Relaxed structures: ScI3

In a sheet of ScI3, one Sc atom in 8 was replaced by Ti, Y or Lu. All runs used one cell of 32 atoms, in which the atoms and the in-plane lattice relaxed.

A sheet of ScI3, relaxed in HSE06 (our DFT code):
32
Lattice="14.6139 0 0 -7.307 12.656 0 0 0 16.3738" pbc="T T F"
I 1.044 2.109 6.517
I 8.351 2.109 6.517
I -2.349 4.369 6.517
I 4.958 4.369 6.517
I 1.305 6.178 6.517
I 8.611 6.178 6.517
I -2.609 8.437 6.517
I 4.698 8.437 6.517
I -6.002 10.697 6.517
I 1.305 10.697 6.517
I -2.349 12.506 6.517
I 4.958 12.506 6.517
Sc 0 0 8.187
Sc 7.307 0 8.187
Sc 0 4.219 8.187
Sc 7.307 4.219 8.187
Sc -3.653 6.328 8.187
Sc 3.653 6.328 8.187
Sc -3.653 10.547 8.187
Sc 3.653 10.547 8.187
I -1.044 2.109 9.857
I 6.263 2.109 9.857
I 2.349 4.369 9.857
I 9.656 4.369 9.857
I -1.305 6.178 9.857
I 6.002 6.178 9.857
I -4.698 8.437 9.857
I 2.609 8.437 9.857
I -1.305 10.697 9.857
I 6.002 10.697 9.857
I -4.958 12.506 9.857
I 2.349 12.506 9.857

A sheet of ScI3, relaxed in PBEsol (our DFT code):
32
Lattice="14.2734 0 0 -7.1367 12.3611 0 0 0 16.3738" pbc="T T F"
I 1.078 2.06 6.525
I 8.215 2.06 6.525
I -2.323 4.217 6.525
I 4.813 4.217 6.525
I 1.245 6.084 6.525
I 8.382 6.084 6.525
I -2.49 8.241 6.525
I 4.647 8.241 6.525
I -5.892 10.397 6.525
I 1.245 10.397 6.525
I -2.323 12.265 6.525
I 4.813 12.265 6.525
Sc 0 0 8.187
Sc 7.137 0 8.187
Sc 0 4.12 8.187
Sc 7.137 4.12 8.187
Sc -3.568 6.181 8.187
Sc 3.568 6.181 8.187
Sc -3.568 10.301 8.187
Sc 3.568 10.301 8.187
I -1.078 2.06 9.848
I 6.058 2.06 9.848
I 2.323 4.217 9.848
I 9.46 4.217 9.848
I -1.245 6.084 9.848
I 5.892 6.084 9.848
I -4.647 8.241 9.848
I 2.49 8.241 9.848
I -1.245 10.397 9.848
I 5.892 10.397 9.848
I -4.813 12.265 9.848
I 2.323 12.265 9.848

A sheet of ScI3, relaxed in r2SCAN (our DFT code):
32
Lattice="14.5773 0 0 -7.2887 12.6243 0 0 0 16.3738" pbc="T T F"
I 1.069 2.104 6.514
I 8.358 2.104 6.514
I -2.357 4.334 6.514
I 4.932 4.334 6.514
I 1.287 6.186 6.514
I 8.576 6.186 6.514
I -2.575 8.416 6.514
I 4.714 8.416 6.514
I -6.001 10.646 6.514
I 1.287 10.646 6.514
I -2.357 12.499 6.514
I 4.932 12.499 6.514
Sc 0 0 8.187
Sc 7.289 0 8.187
Sc 0 4.208 8.187
Sc 7.289 4.208 8.187
Sc -3.644 6.312 8.187
Sc 3.644 6.312 8.187
Sc -3.644 10.52 8.187
Sc 3.644 10.52 8.187
I -1.069 2.104 9.86
I 6.219 2.104 9.86
I 2.357 4.334 9.86
I 9.646 4.334 9.86
I -1.287 6.186 9.86
I 6.001 6.186 9.86
I -4.714 8.416 9.86
I 2.575 8.416 9.86
I -1.287 10.646 9.86
I 6.001 10.646 9.86
I -4.932 12.499 9.86
I 2.357 12.499 9.86

A sheet of ScI3, relaxed in vdW-DF3-opt1 (Quantum ESPRESSO):
32
Lattice="14.2058 0 0 -7.1029 12.3026 0 0 0 16.3738" pbc="T T F"
I 1.109 2.05 6.516
I 8.212 2.05 6.516
I -2.33 4.165 6.516
I 4.772 4.165 6.516
I 1.221 6.087 6.516
I 8.324 6.087 6.516
I -2.442 8.202 6.516
I 4.661 8.202 6.516
I -5.882 10.317 6.516
I 1.221 10.317 6.516
I -2.33 12.238 6.516
I 4.772 12.238 6.516
Sc 0 0 8.187
Sc 7.103 0 8.187
Sc 0 4.101 8.187
Sc 7.103 4.101 8.187
Sc -3.551 6.151 8.187
Sc 3.551 6.151 8.187
Sc -3.551 10.252 8.187
Sc 3.551 10.252 8.187
I -1.109 2.05 9.857
I 5.993 2.05 9.857
I 2.33 4.165 9.857
I 9.433 4.165 9.857
I -1.221 6.087 9.857
I 5.882 6.087 9.857
I -4.661 8.202 9.857
I 2.442 8.202 9.857
I -1.221 10.317 9.857
I 5.882 10.317 9.857
I -4.772 12.238 9.857
I 2.33 12.238 9.857

A sheet of ScI3, relaxed in r2SCAN+D3(BJ)-ATM (our DFT code):
32
Lattice="14.4506 0 0 -7.2253 12.5146 0 0 0 16.3738" pbc="T T F"
I 1.088 2.086 6.514
I 8.313 2.086 6.514
I -2.35 4.273 6.514
I 4.875 4.273 6.514
I 1.263 6.156 6.514
I 8.488 6.156 6.514
I -2.525 8.343 6.514
I 4.7 8.343 6.514
I -5.963 10.53 6.514
I 1.263 10.53 6.514
I -2.35 12.414 6.514
I 4.875 12.414 6.514
Sc 0 0 8.187
Sc 7.225 0 8.187
Sc 0 4.172 8.187
Sc 7.225 4.172 8.187
Sc -3.613 6.257 8.187
Sc 3.613 6.257 8.187
Sc -3.613 10.429 8.187
Sc 3.613 10.429 8.187
I -1.088 2.086 9.86
I 6.138 2.086 9.86
I 2.35 4.273 9.86
I 9.575 4.273 9.86
I -1.263 6.156 9.86
I 5.963 6.156 9.86
I -4.7 8.343 9.86
I 2.525 8.343 9.86
I -1.263 10.53 9.86
I 5.963 10.53 9.86
I -4.875 12.414 9.86
I 2.35 12.414 9.86

A sheet of ScI3, relaxed in N12-SX (VASP):
32
Lattice="14.5559 0 0 -7.2779 12.6058 0 0 0 16.3738" pbc="T T F"
I 1.061 2.101 6.516
I 8.339 2.101 6.516
I -2.35 4.333 6.516
I 4.928 4.333 6.516
I 1.289 6.171 6.516
I 8.567 6.171 6.516
I -2.578 8.404 6.516
I 4.7 8.404 6.516
I -5.989 10.636 6.516
I 1.289 10.636 6.516
I -2.35 12.474 6.516
I 4.928 12.474 6.516
Sc 0 0 8.187
Sc 7.278 0 8.187
Sc 0 4.202 8.187
Sc 7.278 4.202 8.187
Sc -3.639 6.303 8.187
Sc 3.639 6.303 8.187
Sc -3.639 10.505 8.187
Sc 3.639 10.505 8.187
I -1.061 2.101 9.858
I 6.217 2.101 9.858
I 2.35 4.333 9.858
I 9.628 4.333 9.858
I -1.289 6.171 9.858
I 5.989 6.171 9.858
I -4.7 8.404 9.858
I 2.578 8.404 9.858
I -1.289 10.636 9.858
I 5.989 10.636 9.858
I -4.928 12.474 9.858
I 2.35 12.474 9.858

Ti substituting for Sc in a sheet of ScI3, 1 in 8, spin-polarized, relaxed in HSE06 (our DFT code):
32
Lattice="14.5803 0 0 -7.2902 12.6269 0 0 0 16.3738" pbc="T T F"
I 8.339 2.105 6.516
I -2.345 4.354 6.513
I 4.944 4.352 6.516
I 1.302 6.15 6.511
I 8.587 6.169 6.516
I -2.615 8.424 6.511
I 4.692 8.419 6.513
I 1.313 10.68 6.511
I -2.347 12.481 6.513
I 1.029 2.055 6.552
I -6.025 10.709 6.552
I 4.996 12.49 6.552
Ti 0 0 8.187
Sc 7.29 0.001 8.187
Sc 0 4.194 8.187
Sc 7.29 4.209 8.187
Sc -3.646 6.313 8.187
Sc 3.646 6.313 8.187
Sc -3.658 10.53 8.187
Sc 3.658 10.53 8.187
I -1.029 2.055 9.821
I 6.025 10.709 9.821
I -4.996 12.49 9.821
I 6.241 2.105 9.858
I 2.345 4.354 9.861
I 9.637 4.352 9.858
I -1.302 6.15 9.862
I 5.993 6.169 9.858
I -4.692 8.419 9.861
I 2.615 8.424 9.862
I -1.313 10.68 9.862
I 2.347 12.481 9.861

Ti substituting for Sc in a sheet of ScI3, 1 in 8, spin-polarized, relaxed in PBEsol (our DFT code):
32
Lattice="14.222 0 0 -7.111 12.3166 0 0 0 16.3738" pbc="T T F"
I 8.196 2.053 6.524
I -2.321 4.188 6.522
I 4.791 4.192 6.524
I 1.238 6.05 6.521
I 8.346 6.071 6.524
I -2.49 8.219 6.521
I 4.645 8.213 6.522
I 1.252 10.364 6.521
I -2.324 12.233 6.522
I 1.053 1.995 6.555
I -5.909 10.407 6.555
I 4.857 12.231 6.555
Ti 0 0 8.187
Sc 0 4.08 8.187
Sc 7.111 4.106 8.187
Sc -3.554 6.159 8.187
Sc 3.554 6.159 8.187
Sc -3.578 10.277 8.187
Sc 3.578 10.277 8.187
Sc 0 12.315 8.187
I -1.053 1.995 9.818
I 5.909 10.407 9.818
I -4.857 12.231 9.818
I 6.026 2.053 9.85
I 2.321 4.188 9.851
I 9.431 4.192 9.85
I -1.238 6.05 9.853
I 5.876 6.071 9.85
I -4.645 8.213 9.851
I 2.49 8.219 9.853
I -1.252 10.364 9.853
I 2.324 12.233 9.851

Ti substituting for Sc in a sheet of ScI3, 1 in 8, spin-polarized, relaxed in r2SCAN (our DFT code):
32
Lattice="14.5432 0 0 -7.2716 12.5948 0 0 0 16.3738" pbc="T T F"
I 1.049 2.052 6.549
I 8.346 2.1 6.513
I -2.354 4.318 6.51
I 4.917 4.317 6.513
I 1.285 6.16 6.508
I 8.552 6.178 6.513
I -2.579 8.402 6.508
I 4.709 8.397 6.51
I 1.294 10.628 6.508
I -6.02 10.66 6.549
I -2.355 12.474 6.51
I 4.97 12.478 6.549
Ti 0 0 8.187
Sc 7.272 0.001 8.187
Sc 0 4.185 8.187
Sc 7.272 4.198 8.187
Sc -3.636 6.297 8.187
Sc 3.636 6.297 8.187
Sc -3.648 10.502 8.187
Sc 3.648 10.502 8.187
I -1.049 2.052 9.825
I 6.02 10.66 9.825
I -4.97 12.478 9.825
I 6.197 2.1 9.861
I 2.354 4.318 9.864
I 9.626 4.317 9.861
I -1.285 6.16 9.865
I 5.992 6.178 9.861
I -4.709 8.397 9.864
I 2.579 8.402 9.865
I -1.294 10.628 9.865
I 2.355 12.474 9.864

Ti substituting for Sc in a sheet of ScI3, 1 in 8, spin-polarized, relaxed in r2SCAN+D3(BJ)-ATM (our DFT code):
32
Lattice="14.415 0 0 -7.2075 12.4837 0 0 0 16.3738" pbc="T T F"
I 1.068 2.034 6.548
I 8.3 2.081 6.513
I -2.347 4.256 6.509
I 4.86 4.255 6.513
I 1.259 6.13 6.509
I 8.463 6.148 6.513
I -2.529 8.328 6.509
I 4.695 8.323 6.509
I -5.98 10.542 6.548
I 1.27 10.509 6.509
I -2.348 12.388 6.509
I 4.912 12.392 6.548
Ti 0 0 8.187
Sc 7.207 0 8.187
Sc 0 4.145 8.187
Sc 7.207 4.161 8.187
Sc -3.604 6.242 8.187
Sc 3.604 6.242 8.187
Sc -3.618 10.411 8.187
Sc 3.617 10.411 8.187
I -1.068 2.034 9.826
I 5.98 10.542 9.826
I -4.912 12.392 9.826
I 6.115 2.081 9.861
I 2.347 4.256 9.864
I 9.555 4.255 9.861
I -1.259 6.13 9.865
I 5.952 6.148 9.861
I -4.695 8.323 9.864
I 2.529 8.328 9.865
I -1.27 10.509 9.865
I 2.348 12.388 9.864

Ti substituting for Sc in a sheet of ScI3, 1 in 8, spin-polarized, relaxed in N12-SX (VASP):
32
Lattice="14.5207 0 0 -7.2603 12.5753 0 0 0 16.3738" pbc="T T F"
I 8.327 2.097 6.515
I -2.346 4.318 6.511
I 4.913 4.316 6.515
I 1.286 6.143 6.511
I 8.542 6.163 6.515
I -2.583 8.39 6.511
I 4.694 8.384 6.511
I 1.297 10.617 6.511
I -2.348 12.448 6.511
I 1.043 2.045 6.554
I -6.011 10.65 6.554
I 4.968 12.456 6.554
Ti 0 0 8.187
Sc 7.26 0 8.187
Sc 0 4.176 8.187
Sc 7.26 4.192 8.187
Sc -3.631 6.287 8.187
Sc 3.631 6.287 8.187
Sc -3.643 10.487 8.187
Sc 3.643 10.487 8.187
I -1.043 2.045 9.82
I 6.011 10.65 9.82
I -4.968 12.456 9.82
I 6.194 2.097 9.858
I 2.346 4.318 9.862
I 9.608 4.316 9.858
I -1.286 6.143 9.863
I 5.979 6.163 9.858
I -4.694 8.384 9.862
I 2.583 8.39 9.863
I -1.297 10.617 9.863
I 2.348 12.448 9.862

Y substituting for Sc in a sheet of ScI3, 1 in 8, relaxed in HSE06 (our DFT code):
32
Lattice="14.7075 0 0 -7.3537 12.737 0 0 0 16.3738" pbc="T T F"
I 8.388 2.122 6.521
I 1.054 2.235 6.454
I -2.359 4.414 6.526
I 4.997 4.412 6.521
I 8.676 6.204 6.521
I 1.316 6.253 6.525
I -2.596 8.471 6.525
I 4.711 8.487 6.526
I -5.945 10.707 6.454
I 1.28 10.75 6.525
I 4.891 12.532 6.454
I -2.352 12.573 6.526
Y 0 0 8.187
Sc 7.354 4.246 8.187
Sc 0 4.296 8.187
Sc -3.676 6.369 8.187
Sc 3.676 6.369 8.187
Sc -3.634 10.589 8.187
Sc 3.634 10.589 8.187
Sc 0 12.736 8.187
I 2.359 4.414 9.848
I -1.316 6.253 9.848
I -4.711 8.487 9.848
I 2.596 8.471 9.848
I -1.28 10.75 9.848
I 2.352 12.573 9.848
I 6.319 2.122 9.853
I -1.054 2.235 9.92
I 9.71 4.412 9.853
I 6.031 6.204 9.853
I 5.945 10.707 9.92
I -4.891 12.532 9.92

Y substituting for Sc in a sheet of ScI3, 1 in 8, relaxed in PBEsol (our DFT code):
32
Lattice="14.3654 0 0 -7.1827 12.4408 0 0 0 16.3738" pbc="T T F"
I 8.249 2.071 6.529
I 1.093 2.181 6.462
I -2.332 4.262 6.533
I 4.852 4.261 6.529
I 8.447 6.109 6.529
I 1.255 6.155 6.534
I -2.48 8.276 6.534
I 4.658 8.291 6.533
I -5.841 10.404 6.462
I 1.224 10.45 6.534
I -2.326 12.329 6.533
I 4.748 12.297 6.462
Y 0 0 8.187
Sc 7.183 4.147 8.187
Sc 0 4.191 8.187
Sc -3.589 6.222 8.187
Sc 3.589 6.222 8.187
Sc -3.553 10.345 8.187
Sc 3.553 10.345 8.187
Sc 0 12.438 8.187
I 6.116 2.071 9.845
I 2.332 4.262 9.841
I 9.513 4.261 9.845
I 5.919 6.109 9.845
I -1.255 6.155 9.84
I -4.658 8.291 9.841
I 2.48 8.276 9.84
I -1.224 10.45 9.84
I 2.326 12.329 9.841
I -1.093 2.181 9.912
I 5.841 10.404 9.912
I -4.748 12.297 9.912

Y substituting for Sc in a sheet of ScI3, 1 in 8, relaxed in r2SCAN (our DFT code):
32
Lattice="14.6682 0 0 -7.3341 12.703 0 0 0 16.3738" pbc="T T F"
I 8.394 2.116 6.518
I 1.085 2.225 6.452
I -2.367 4.377 6.523
I 4.969 4.376 6.518
I 8.639 6.211 6.518
I 1.298 6.258 6.522
I -2.563 8.45 6.522
I 4.727 8.465 6.523
I -5.95 10.65 6.452
I 1.265 10.698 6.522
I 4.864 12.53 6.452
I -2.36 12.564 6.523
Y 0 0 8.187
Sc 7.334 4.234 8.187
Sc 0 4.281 8.187
Sc -3.666 6.352 8.187
Sc 3.666 6.352 8.187
Sc -3.627 10.562 8.187
Sc 3.627 10.562 8.187
Sc 0 12.701 8.187
I 6.274 2.116 9.856
I -1.085 2.225 9.922
I 2.367 4.377 9.851
I 9.699 4.376 9.856
I 6.029 6.211 9.856
I -1.298 6.258 9.851
I 2.563 8.45 9.851
I -4.727 8.465 9.851
I -1.265 10.698 9.851
I 5.95 10.65 9.922
I -4.864 12.53 9.922
I 2.36 12.564 9.851

Y substituting for Sc in a sheet of ScI3, 1 in 8, relaxed in vdW-DF3-opt1 (Quantum ESPRESSO):
32
Lattice="14.291 0 0 -7.1455 12.3764 0 0 0 16.3738" pbc="T T F"
I 8.245 2.061 6.52
I 1.13 2.167 6.453
I -2.34 4.203 6.526
I 4.808 4.205 6.52
I 8.383 6.11 6.52
I 1.231 6.154 6.525
I -2.432 8.234 6.525
I 4.675 8.248 6.526
I -5.834 10.314 6.453
I 1.201 10.365 6.525
I -2.335 12.301 6.526
I 4.704 12.272 6.453
Y 0 0 8.187
Sc 7.145 4.125 8.187
Sc 0 4.167 8.187
Sc -3.571 6.189 8.187
Sc 3.571 6.189 8.187
Sc -3.537 10.293 8.187
Sc 3.537 10.293 8.187
Sc 0 12.375 8.187
I 2.34 4.203 9.848
I -1.231 6.154 9.848
I -4.675 8.248 9.848
I 2.432 8.234 9.848
I -1.201 10.365 9.848
I 2.335 12.301 9.848
I 6.046 2.061 9.853
I -1.13 2.167 9.92
I 9.483 4.205 9.853
I 5.908 6.11 9.853
I 5.834 10.314 9.92
I -4.704 12.272 9.92

Y substituting for Sc in a sheet of ScI3, 1 in 8, relaxed in r2SCAN+D3(BJ)-ATM (our DFT code):
32
Lattice="14.5364 0 0 -7.2682 12.5889 0 0 0 16.3738" pbc="T T F"
I 8.346 2.097 6.517
I 1.106 2.204 6.452
I -2.36 4.313 6.522
I 4.911 4.313 6.517
I 1.272 6.225 6.522
I 8.548 6.18 6.517
I -2.513 8.374 6.522
I 4.713 8.389 6.522
I -5.912 10.529 6.452
I 1.241 10.578 6.522
I 4.806 12.444 6.452
I -2.354 12.476 6.522
Y 0 0 8.187
Sc 0 4.241 8.187
Sc 7.268 4.196 8.187
Sc -3.633 6.295 8.187
Sc 3.633 6.295 8.187
Sc -3.595 10.468 8.187
Sc 3.595 10.468 8.187
Sc 0 12.587 8.187
I 6.19 2.097 9.856
I -1.106 2.204 9.922
I 2.36 4.313 9.851
I 9.625 4.313 9.856
I -1.272 6.225 9.852
I 5.989 6.18 9.856
I -4.713 8.389 9.851
I 2.513 8.374 9.852
I 5.912 10.529 9.922
I -1.241 10.578 9.852
I -4.806 12.444 9.922
I 2.354 12.476 9.851

Y substituting for Sc in a sheet of ScI3, 1 in 8, relaxed in N12-SX (VASP):
32
Lattice="14.6511 0 0 -7.3256 12.6882 0 0 0 16.3738" pbc="T T F"
I 8.377 2.114 6.521
I 1.075 2.229 6.453
I -2.36 4.379 6.525
I 4.967 4.377 6.521
I 1.301 6.247 6.525
I 8.632 6.198 6.521
I -2.566 8.438 6.525
I 4.714 8.455 6.525
I -5.933 10.643 6.453
I 1.265 10.691 6.525
I -2.353 12.543 6.525
I 4.858 12.504 6.453
Y 0 0 8.187
Sc 7.326 -0.001 8.187
Sc 7.326 4.229 8.187
Sc 0 4.28 8.187
Sc -3.662 6.345 8.187
Sc 3.662 6.345 8.187
Sc -3.619 10.548 8.187
Sc 3.619 10.548 8.187
I 2.36 4.379 9.849
I -1.301 6.247 9.849
I 2.566 8.438 9.849
I -4.714 8.455 9.849
I -1.265 10.691 9.849
I 2.353 12.543 9.849
I 6.274 2.114 9.853
I -1.075 2.229 9.921
I 9.684 4.377 9.853
I 6.019 6.198 9.853
I 5.933 10.643 9.921
I -4.858 12.504 9.921

Lu substituting for Sc in a sheet of ScI3, 1 in 8, relaxed in HSE06 (our DFT code):
32
Lattice="14.6761 0 0 -7.3381 12.7099 0 0 0 16.3738" pbc="T T F"
I 8.376 2.117 6.519
I 1.056 2.194 6.473
I -2.355 4.4 6.522
I 4.984 4.398 6.519
I 1.312 6.228 6.523
I 8.655 6.195 6.519
I -2.601 8.46 6.523
I 4.706 8.47 6.522
I -5.966 10.698 6.473
I 1.289 10.732 6.523
I -2.35 12.55 6.522
I 4.91 12.527 6.473
Lu 0 0 8.187
Sc 7.338 -0.001 8.187
Sc 7.338 4.237 8.187
Sc 0 4.27 8.187
Sc -3.668 6.355 8.187
Sc 3.668 6.355 8.187
Sc -3.64 10.575 8.187
Sc 3.64 10.575 8.187
I 6.3 2.117 9.854
I -1.056 2.194 9.901
I 2.355 4.4 9.852
I 9.692 4.398 9.854
I -1.312 6.228 9.851
I 6.022 6.195 9.854
I -4.706 8.47 9.852
I 2.601 8.46 9.851
I -1.289 10.732 9.851
I 5.966 10.698 9.901
I -4.91 12.527 9.901
I 2.35 12.55 9.852

Lu substituting for Sc in a sheet of ScI3, 1 in 8, relaxed in PBEsol (our DFT code):
32
Lattice="14.3305 0 0 -7.1653 12.4106 0 0 0 16.3738" pbc="T T F"
I 1.092 2.134 6.485
I 8.236 2.067 6.527
I -2.328 4.246 6.529
I 4.837 4.244 6.527
I 1.251 6.127 6.531
I 8.422 6.099 6.527
I -2.485 8.263 6.531
I 4.652 8.272 6.529
I -5.863 10.398 6.485
I 1.234 10.431 6.531
I -2.324 12.304 6.529
I 4.771 12.289 6.485
Lu 0 0 8.187
Sc 7.165 -0.001 8.187
Sc 7.165 4.137 8.187
Sc 0 4.163 8.187
Sc -3.582 6.206 8.187
Sc 3.582 6.206 8.187
Sc -3.56 10.329 8.187
Sc 3.56 10.329 8.187
I 6.094 2.067 9.846
I 2.328 4.246 9.845
I 9.493 4.244 9.846
I -1.251 6.127 9.843
I 5.908 6.099 9.846
I -4.652 8.272 9.845
I 2.485 8.263 9.843
I -1.234 10.431 9.843
I 2.324 12.304 9.845
I -1.092 2.134 9.889
I 5.863 10.398 9.889
I -4.771 12.289 9.889

Lu substituting for Sc in a sheet of ScI3, 1 in 8, relaxed in r2SCAN (our DFT code):
32
Lattice="14.6305 0 0 -7.3152 12.6704 0 0 0 16.3738" pbc="T T F"
I 8.379 2.111 6.516
I 1.084 2.175 6.476
I -2.362 4.36 6.518
I 4.954 4.359 6.516
I 1.293 6.228 6.519
I 8.613 6.201 6.516
I -2.568 8.437 6.519
I 4.721 8.445 6.518
I -5.973 10.645 6.476
I 1.275 10.676 6.519
I -2.359 12.536 6.518
I 4.89 12.521 6.476
Lu 0 0 8.187
Sc 7.315 -0.001 8.187
Sc 7.315 4.223 8.187
Sc 0 4.25 8.187
Sc -3.657 6.336 8.187
Sc 3.657 6.336 8.187
Sc -3.634 10.545 8.187
Sc 3.634 10.545 8.187
I 6.251 2.111 9.857
I -1.084 2.175 9.898
I 2.362 4.36 9.855
I 9.677 4.359 9.857
I -1.293 6.228 9.855
I 6.017 6.201 9.857
I -4.721 8.445 9.855
I 2.568 8.437 9.855
I 5.973 10.645 9.898
I -1.275 10.676 9.855
I -4.89 12.521 9.898
I 2.359 12.536 9.855

Lu substituting for Sc in a sheet of ScI3, 1 in 8, relaxed in r2SCAN+D3(BJ)-ATM (our DFT code):
32
Lattice="14.5006 0 0 -7.2503 12.5579 0 0 0 16.3738" pbc="T T F"
I 8.332 2.092 6.516
I 1.102 2.155 6.475
I -2.355 4.297 6.518
I 4.896 4.296 6.516
I 1.268 6.196 6.519
I 8.523 6.17 6.516
I -2.519 8.362 6.519
I 4.707 8.37 6.518
I -5.935 10.526 6.475
I 1.25 10.558 6.519
I -2.352 12.449 6.518
I 4.833 12.434 6.475
Lu 0 0 8.187
Sc 7.25 -0.001 8.187
Sc 0 4.212 8.187
Sc 7.25 4.186 8.187
Sc -3.625 6.279 8.187
Sc 3.625 6.279 8.187
Sc -3.602 10.452 8.187
Sc 3.602 10.452 8.187
I 6.169 2.092 9.858
I -1.102 2.155 9.899
I 2.355 4.297 9.856
I 9.604 4.296 9.858
I -1.268 6.196 9.855
I 5.978 6.17 9.858
I -4.707 8.37 9.856
I 2.519 8.362 9.855
I 5.935 10.526 9.899
I -1.25 10.558 9.855
I -4.833 12.434 9.899
I 2.352 12.449 9.856

Lu substituting for Sc in a sheet of ScI3, 1 in 8, relaxed in N12-SX (VASP):
32
Lattice="14.6079 0 0 -7.304 12.6508 0 0 0 16.3738" pbc="T T F"
I 8.36 2.108 6.519
I 1.071 2.174 6.476
I -2.355 4.358 6.521
I 4.949 4.357 6.519
I 1.295 6.213 6.521
I 8.603 6.186 6.519
I -2.57 8.423 6.521
I 4.707 8.432 6.521
I -5.957 10.636 6.476
I 1.276 10.665 6.521
I -2.352 12.512 6.521
I 4.886 12.492 6.476
Lu 0 0 8.187
Sc 7.304 -0.001 8.187
Sc 0 4.244 8.187
Sc 7.304 4.217 8.187
Sc -3.651 6.326 8.187
Sc 3.651 6.326 8.187
Sc -3.628 10.529 8.187
Sc 3.628 10.529 8.187
I 6.248 2.108 9.855
I -1.071 2.174 9.897
I 2.355 4.358 9.853
I 9.659 4.357 9.855
I -1.295 6.213 9.852
I 6.005 6.186 9.855
I -4.707 8.432 9.853
I 2.57 8.423 9.852
I 5.957 10.636 9.897
I -1.276 10.665 9.852
I -4.886 12.492 9.897
I 2.352 12.512 9.853
